Relaxed surfaces of ScTiHf8N12 (C2/m)

Miller indices refer to the conventional cell with roughly a = 5.5 Å, b = 9.5 Å, c = 10.9 Å, beta = 108.8°. A slab's termination, or an adsorbate's site, needn't be the most stable one. Unless it was free, the lattice is the bulk crystal's, which may come from another functional.

A (132) slab with H added as an adsorbate (1 H, 32 Hf, 48 N, 4 Sc and 4 Ti atoms), relaxed in r2SCAN with the first 44 atoms held:
89
Lattice="9.4811 0 0 -3.0145 12.6048 0 0 0 21.9826" pbc="T T F"
N 0.065 9.411 6.123
N 6.39 3.173 6.247
N 6.332 0.061 6.388
Hf 1.563 4.661 6.405
N 6.58 6.134 6.437
N 3.09 6.199 6.403
N 0.114 6.324 6.426
N 6.568 9.54 6.418
Hf 4.878 10.879 6.388
Sc 1.674 10.994 6.424
Hf -1.421 11.073 6.43
N 0.248 12.536 6.442
N 6.317 12.465 6.366
Hf 7.989 1.551 6.476
Hf 4.759 1.657 6.468
N -0.159 3.297 6.46
N 3.345 3.284 6.467
Hf 4.768 4.886 6.498
Hf -1.468 7.898 6.474
Hf 1.748 7.87 6.496
N 3.154 9.522 6.468
Ti 7.801 4.587 6.632
N 4.844 10.993 8.448
N 4.682 1.544 8.537
N 1.606 4.695 8.453
N -1.496 11.082 8.547
Hf 0.1 12.6 8.547
N 8.002 1.518 8.578
N 8 4.75 8.613
N 4.701 4.798 8.589
Hf 6.326 6.31 8.598
N -1.526 7.822 8.569
N 1.736 7.815 8.577
Hf 3.268 9.425 8.633
N 1.787 11.104 8.637
Sc 6.451 12.557 8.623
Hf 6.364 0.026 8.658
Hf 0.032 3.101 8.66
Hf 3.191 3.22 8.655
Hf 0.094 6.357 8.68
Ti 3.312 6.381 8.709
N 4.804 7.878 8.703
Hf 6.432 9.396 8.653
N 1.611 1.624 8.766
N 0.14 12.573 10.731
Hf 7.873 1.54 10.827
Sc 4.756 1.596 10.827
Hf 4.784 4.777 10.829
Hf 7.944 4.759 10.847
N 6.415 6.304 10.781
Ti -1.565 7.816 10.78
Hf 1.634 7.819 10.793
Hf -1.456 10.96 10.808
Hf 1.7 11.079 10.819
N 0.081 0.036 10.947
N 6.254 0.032 10.898
Hf 1.645 1.581 10.925
N -0.055 3.08 10.853
N 3.233 3.118 10.926
N -0.005 6.351 10.906
N 3.265 6.356 10.902
Hf 4.907 7.866 10.878
N 3.202 9.412 10.871
N 6.5 9.395 10.895
N 0.114 9.48 11.021
N 6.355 3.162 11.07
Ti 3.287 9.457 12.838
Hf 3.074 3.223 13.021
N 8.024 4.652 13.036
Hf -0.017 6.316 12.98
Hf 3.235 6.317 12.992
N 4.643 8.027 13.049
Hf 6.411 9.33 12.979
N -1.588 10.908 13.024
N 1.896 10.893 13.032
Hf -2.964 12.535 13.018
Hf 3.382 12.484 12.978
N 7.906 1.526 13.112
N 1.504 1.659 13.058
Sc 0.025 3.166 13.051
Hf 6.354 3.294 13.111
N 4.655 4.635 13.075
N 1.665 7.901 13.068
N -1.356 7.987 13.075
Hf 0.133 9.531 13.071
N 4.845 1.655 13.216
N 4.873 11.011 13.242
N 1.659 4.786 13.343
H 4.166 0.976 13.578

A (132) slab with H added as an adsorbate (1 H, 32 Hf, 48 N, 4 Sc and 4 Ti atoms), relaxed in r2SCAN with the first 44 atoms held:
89
Lattice="9.4811 0 0 -3.0145 12.6048 0 0 0 21.9826" pbc="T T F"
N 0.065 9.411 6.123
N 6.39 3.173 6.247
N 6.332 0.061 6.388
Hf 1.563 4.661 6.405
N 6.58 6.134 6.437
N 3.09 6.199 6.403
N 0.114 6.324 6.426
N 6.568 9.54 6.418
Hf 4.878 10.879 6.388
Sc 1.674 10.994 6.424
Hf -1.421 11.073 6.43
N 0.248 12.536 6.442
N 6.317 12.465 6.366
Hf 7.989 1.551 6.476
Hf 4.759 1.657 6.468
N -0.159 3.297 6.46
N 3.345 3.284 6.467
Hf 4.768 4.886 6.498
Hf -1.468 7.898 6.474
Hf 1.748 7.87 6.496
N 3.154 9.522 6.468
Ti 7.801 4.587 6.632
N 4.844 10.993 8.448
N 4.682 1.544 8.537
N 1.606 4.695 8.453
N -1.496 11.082 8.547
Hf 0.1 12.6 8.547
N 8.002 1.518 8.578
N 8 4.75 8.613
N 4.701 4.798 8.589
Hf 6.326 6.31 8.598
N -1.526 7.822 8.569
N 1.736 7.815 8.577
Hf 3.268 9.425 8.633
N 1.787 11.104 8.637
Sc 6.451 12.557 8.623
Hf 6.364 0.026 8.658
Hf 0.032 3.101 8.66
Hf 3.191 3.22 8.655
Hf 0.094 6.357 8.68
Ti 3.312 6.381 8.709
N 4.804 7.878 8.703
Hf 6.432 9.396 8.653
N 1.611 1.624 8.766
N 0.127 12.563 10.721
Hf 7.878 1.545 10.832
Sc 4.774 1.611 10.827
N -0.04 3.085 10.848
Hf 4.792 4.766 10.819
Hf 7.955 4.765 10.847
N 6.416 6.305 10.778
Ti -1.567 7.825 10.764
Hf 1.635 7.814 10.788
Hf -1.468 10.968 10.813
Hf 1.693 11.078 10.819
N 6.24 0.038 10.925
Hf 1.654 1.589 10.913
N 3.245 3.096 10.94
N 3.264 6.339 10.897
N -0.003 6.36 10.904
Hf 4.896 7.86 10.884
N 3.188 9.402 10.876
N 6.482 9.4 10.91
N 0.072 0.041 10.975
N 6.384 3.185 11.032
N 0.101 9.483 11.019
Ti 3.176 9.349 12.842
Hf 0.088 0.014 13.036
Hf 6.217 0.035 13.004
Hf 3.191 3.079 13.044
Sc 0.082 3.217 13.044
N 8.073 4.679 13.018
Hf 3.232 6.231 12.991
Hf 0.001 6.321 12.981
Hf 6.442 9.281 12.983
N -1.607 10.9 13.028
N 1.895 10.874 13.032
N 7.906 1.528 13.105
N 1.495 1.644 13.066
N 4.91 1.701 13.13
Hf 6.37 3.294 13.09
N 4.662 4.629 13.076
N 1.677 7.922 13.069
N -1.353 7.993 13.093
N 4.632 8.032 13.059
Hf 0.114 9.567 13.069
N 1.674 4.783 13.351
N 4.884 11.045 13.536
H 4.787 10.937 14.557

A (132) slab with H added as an adsorbate (1 H, 32 Hf, 48 N, 4 Sc and 4 Ti atoms), relaxed in r2SCAN with the first 44 atoms held:
89
Lattice="9.4811 0 0 -3.0145 12.6048 0 0 0 21.9826" pbc="T T F"
N 0.065 9.411 6.123
N 6.39 3.173 6.247
N 6.332 0.061 6.388
Hf 1.563 4.661 6.405
N 6.58 6.134 6.437
N 3.09 6.199 6.403
N 0.114 6.324 6.426
N 6.568 9.54 6.418
Hf 4.878 10.879 6.388
Sc 1.674 10.994 6.424
Hf -1.421 11.073 6.43
N 0.248 12.536 6.442
N 6.317 12.465 6.366
Hf 7.989 1.551 6.476
Hf 4.759 1.657 6.468
N -0.159 3.297 6.46
N 3.345 3.284 6.467
Hf 4.768 4.886 6.498
Hf -1.468 7.898 6.474
Hf 1.748 7.87 6.496
N 3.154 9.522 6.468
Ti 7.801 4.587 6.632
N 4.844 10.993 8.448
N 4.682 1.544 8.537
N 1.606 4.695 8.453
N -1.496 11.082 8.547
Hf 0.1 12.6 8.547
N 8.002 1.518 8.578
N 8 4.75 8.613
N 4.701 4.798 8.589
Hf 6.326 6.31 8.598
N -1.526 7.822 8.569
N 1.736 7.815 8.577
Hf 3.268 9.425 8.633
N 1.787 11.104 8.637
Sc 6.451 12.557 8.623
Hf 6.364 0.026 8.658
Hf 0.032 3.101 8.66
Hf 3.191 3.22 8.655
Hf 0.094 6.357 8.68
Ti 3.312 6.381 8.709
N 4.804 7.878 8.703
Hf 6.432 9.396 8.653
N 1.611 1.624 8.766
N 0.116 12.546 10.71
N -0.063 3.066 10.844
Hf 4.801 4.763 10.839
N 6.41 6.297 10.777
Ti -1.578 7.787 10.772
Hf 1.646 7.827 10.802
Hf -1.449 10.958 10.833
Hf 1.703 11.08 10.826
N 0.08 0.017 10.937
N 6.218 0.064 10.91
Hf 1.626 1.579 10.937
Hf 7.832 1.584 10.852
Sc 4.783 1.654 10.879
N 3.225 3.098 10.933
Hf 7.916 4.71 10.875
N -0.006 6.37 10.898
N 3.263 6.354 10.92
Hf 4.878 7.866 10.885
N 3.218 9.431 10.869
N 6.52 9.368 10.891
N 6.379 3.184 10.998
N 0.135 9.481 11.029
Ti 3.434 9.614 12.851
Hf 6.226 0.044 13.023
N 7.921 1.458 13.044
N 1.485 1.649 13.035
N 8.077 4.671 12.982
Hf -0.02 6.295 12.984
Hf 3.193 6.278 13.012
N 1.608 7.842 13.046
N 4.634 8.049 13.038
Hf 6.456 9.279 12.985
N -1.607 10.88 13.002
N 1.896 10.883 13.022
Hf 6.442 12.513 13.003
N 4.895 1.731 13.091
Hf 3.135 3.103 13.06
Sc 0.037 3.172 13.098
N 4.628 4.645 13.069
N -1.355 7.973 13.069
Hf 0.177 9.509 13.077
N 4.827 11 13.227
Hf 6.299 3.345 13.314
N 1.661 4.762 13.352
H 6.692 3.159 15.174

A (132) slab with S added as an adsorbate (32 Hf, 48 N, 1 S, 4 Sc and 4 Ti atoms), relaxed in r2SCAN with the first 44 atoms held:
89
Lattice="9.4811 0 0 -3.0145 12.6048 0 0 0 21.9826" pbc="T T F"
N 0.065 9.411 6.123
N 6.39 3.173 6.247
N 6.332 0.061 6.388
Hf 1.563 4.661 6.405
N 6.58 6.134 6.437
N 3.09 6.199 6.403
N 0.114 6.324 6.426
N 6.568 9.54 6.418
Hf 4.878 10.879 6.388
Sc 1.674 10.994 6.424
Hf -1.421 11.073 6.43
N 0.248 12.536 6.442
N 6.317 12.465 6.366
Hf 7.989 1.551 6.476
Hf 4.759 1.657 6.468
N -0.159 3.297 6.46
N 3.345 3.284 6.467
Hf 4.768 4.886 6.498
Hf -1.468 7.898 6.474
Hf 1.748 7.87 6.496
N 3.154 9.522 6.468
Ti 7.801 4.587 6.632
N 4.844 10.993 8.448
N 4.682 1.544 8.537
N 1.606 4.695 8.453
N -1.496 11.082 8.547
Hf 0.1 12.6 8.547
N 8.002 1.518 8.578
N 8 4.75 8.613
N 4.701 4.798 8.589
Hf 6.326 6.31 8.598
N -1.526 7.822 8.569
N 1.736 7.815 8.577
Hf 3.268 9.425 8.633
N 1.787 11.104 8.637
Sc 6.451 12.557 8.623
Hf 6.364 0.026 8.658
Hf 0.032 3.101 8.66
Hf 3.191 3.22 8.655
Hf 0.094 6.357 8.68
Ti 3.312 6.381 8.709
N 4.804 7.878 8.703
Hf 6.432 9.396 8.653
N 1.611 1.624 8.766
N 0.12 12.549 10.714
Hf 7.857 1.55 10.822
N -0.069 3.076 10.842
Hf 4.758 4.781 10.834
Hf 7.942 4.76 10.847
N 6.413 6.316 10.763
Hf 1.629 7.852 10.822
N 6.572 9.324 10.789
N 0.042 0.045 10.926
N 6.217 0.055 10.918
Hf 1.628 1.564 10.926
Sc 4.747 1.605 10.851
N 3.229 3.105 10.931
N -0.007 6.353 10.881
N 3.293 6.392 10.922
N 3.244 9.434 10.895
Hf -1.436 10.921 10.868
Hf 1.672 11.035 10.855
N 6.357 3.199 11.033
Ti -1.5 7.877 10.963
Hf 4.94 7.924 10.959
N 0.124 9.469 11.069
N -1.359 7.893 12.834
Ti 3.464 9.631 12.889
N -1.689 10.923 12.904
Hf 6.214 0.039 13.019
N 1.475 1.642 13.034
Hf 3.145 3.098 13.041
Sc 0.041 3.158 13.05
N 8.056 4.65 13.016
Hf 0.03 6.244 12.992
Hf 3.209 6.294 13.024
N 1.888 10.869 13.046
Hf 6.444 12.514 12.998
N 7.873 1.516 13.072
N 4.886 1.715 13.112
Hf 6.325 3.308 13.091
N 4.635 4.643 13.064
N 1.608 7.845 13.096
N 4.679 8.064 13.074
N 1.662 4.773 13.32
Hf 0.182 9.496 13.309
N 4.831 11.001 13.292
Hf 6.551 9.292 13.427
S -1.389 9.318 15.38

A (132) slab with S added as an adsorbate (32 Hf, 48 N, 1 S, 4 Sc and 4 Ti atoms), relaxed in r2SCAN with the first 44 atoms held:
89
Lattice="9.4811 0 0 -3.0145 12.6048 0 0 0 21.9826" pbc="T T F"
N 0.065 9.411 6.123
N 6.39 3.173 6.247
N 6.332 0.061 6.388
Hf 1.563 4.661 6.405
N 6.58 6.134 6.437
N 3.09 6.199 6.403
N 0.114 6.324 6.426
N 6.568 9.54 6.418
Hf 4.878 10.879 6.388
Sc 1.674 10.994 6.424
Hf -1.421 11.073 6.43
N 0.248 12.536 6.442
N 6.317 12.465 6.366
Hf 7.989 1.551 6.476
Hf 4.759 1.657 6.468
N -0.159 3.297 6.46
N 3.345 3.284 6.467
Hf 4.768 4.886 6.498
Hf -1.468 7.898 6.474
Hf 1.748 7.87 6.496
N 3.154 9.522 6.468
Ti 7.801 4.587 6.632
N 4.844 10.993 8.448
N 4.682 1.544 8.537
N 1.606 4.695 8.453
N -1.496 11.082 8.547
Hf 0.1 12.6 8.547
N 8.002 1.518 8.578
N 8 4.75 8.613
N 4.701 4.798 8.589
Hf 6.326 6.31 8.598
N -1.526 7.822 8.569
N 1.736 7.815 8.577
Hf 3.268 9.425 8.633
N 1.787 11.104 8.637
Sc 6.451 12.557 8.623
Hf 6.364 0.026 8.658
Hf 0.032 3.101 8.66
Hf 3.191 3.22 8.655
Hf 0.094 6.357 8.68
Ti 3.312 6.381 8.709
N 4.804 7.878 8.703
Hf 6.432 9.396 8.653
N 1.611 1.624 8.766
N 0.112 12.553 10.715
N -0.106 3.037 10.752
N 6.42 6.29 10.772
Ti -1.564 7.793 10.776
Hf 1.662 7.821 10.803
Hf -1.453 10.975 10.844
Hf 1.689 11.061 10.826
N 0.093 0.025 10.946
N 6.205 0.07 10.901
Sc 4.752 1.643 10.921
Hf 7.841 1.587 10.895
Hf 7.942 4.684 10.895
Hf 4.803 4.758 10.869
N 3.275 6.349 10.94
N 0.006 6.365 10.891
Hf 4.879 7.866 10.885
N 3.225 9.428 10.869
N 6.521 9.364 10.896
Hf 1.579 1.637 10.973
N 3.206 3.108 10.962
N 0.135 9.479 11.021
N 6.373 3.19 11.065
N 8.14 4.689 12.931
Ti 3.437 9.605 12.852
N 7.895 1.365 12.97
Hf 0.003 6.278 12.985
Hf 3.212 6.291 13.044
N 1.629 7.856 13.04
N 4.643 8.038 13.041
Hf 6.46 9.273 12.992
N -1.603 10.871 13.001
N 1.893 10.881 13
Hf 6.444 12.513 13.021
Hf 6.214 0.028 13.052
N 1.426 1.685 13.082
N 4.894 1.725 13.118
Hf 3.101 3.13 13.099
N 4.63 4.643 13.091
N -1.344 7.966 13.057
Hf 0.174 9.496 13.075
N 4.825 10.977 13.241
Hf 6.329 3.319 13.356
N 1.672 4.781 13.459
Sc -0.063 3.178 13.598
S 7.63 3.05 15.437

A (132) slab (32 Hf, 48 N, 4 Sc and 4 Ti atoms), relaxed in r2SCAN with the first 44 atoms held:
88
Lattice="9.4811 0 0 -3.0145 12.6048 0 0 0 21.9826" pbc="T T F"
N 0.065 9.411 6.123
N 6.39 3.173 6.247
N 6.332 0.061 6.388
Hf 1.563 4.661 6.405
N 6.58 6.134 6.437
N 3.09 6.199 6.403
N 0.114 6.324 6.426
N 6.568 9.54 6.418
Hf 4.878 10.879 6.388
Sc 1.674 10.994 6.424
Hf -1.421 11.073 6.43
N 0.248 12.536 6.442
N 6.317 12.465 6.366
Hf 7.989 1.551 6.476
Hf 4.759 1.657 6.468
N -0.159 3.297 6.46
N 3.345 3.284 6.467
Hf 4.768 4.886 6.498
Hf -1.468 7.898 6.474
Hf 1.748 7.87 6.496
N 3.154 9.522 6.468
Ti 7.801 4.587 6.632
N 4.844 10.993 8.448
N 4.682 1.544 8.537
N 1.606 4.695 8.453
N -1.496 11.082 8.547
Hf 0.1 12.6 8.547
N 8.002 1.518 8.578
N 8 4.75 8.613
N 4.701 4.798 8.589
Hf 6.326 6.31 8.598
N -1.526 7.822 8.569
N 1.736 7.815 8.577
Hf 3.268 9.425 8.633
N 1.787 11.104 8.637
Sc 6.451 12.557 8.623
Hf 6.364 0.026 8.658
Hf 0.032 3.101 8.66
Hf 3.191 3.22 8.655
Hf 0.094 6.357 8.68
Ti 3.312 6.381 8.709
N 4.804 7.878 8.703
Hf 6.432 9.396 8.653
N 1.611 1.624 8.766
N 0.123 12.557 10.717
Hf 7.865 1.547 10.825
N -0.054 3.076 10.847
Hf 4.783 4.78 10.829
Hf 7.949 4.751 10.848
N 6.412 6.304 10.78
Ti -1.577 7.797 10.776
Hf 1.639 7.822 10.801
Hf -1.454 10.96 10.827
Hf 1.7 11.076 10.822
N 0.064 0.028 10.945
N 6.229 0.054 10.904
Hf 1.633 1.577 10.934
Sc 4.761 1.617 10.857
N 3.231 3.098 10.935
N -0.003 6.362 10.904
N 3.262 6.357 10.914
Hf 4.888 7.87 10.885
N 3.217 9.428 10.869
N 6.516 9.378 10.893
N 6.371 3.187 11.034
N 0.126 9.481 11.03
Ti 3.411 9.59 12.85
Hf 6.242 0.02 13.005
N 1.484 1.642 13.04
N 8.061 4.656 13.016
Hf -0.012 6.308 12.987
Hf 3.202 6.28 13.009
N 4.637 8.045 13.045
Hf 6.448 9.294 12.984
N -1.609 10.896 13.015
N 1.892 10.881 13.023
Hf 6.456 12.521 13.013
N 7.896 1.515 13.095
N 4.896 1.712 13.115
Hf 3.157 3.101 13.052
Sc 0.061 3.185 13.058
Hf 6.339 3.298 13.094
N 4.646 4.637 13.064
N 1.621 7.855 13.057
N -1.358 7.979 13.078
Hf 0.17 9.517 13.077
N 4.824 11.004 13.235
N 1.669 4.77 13.36
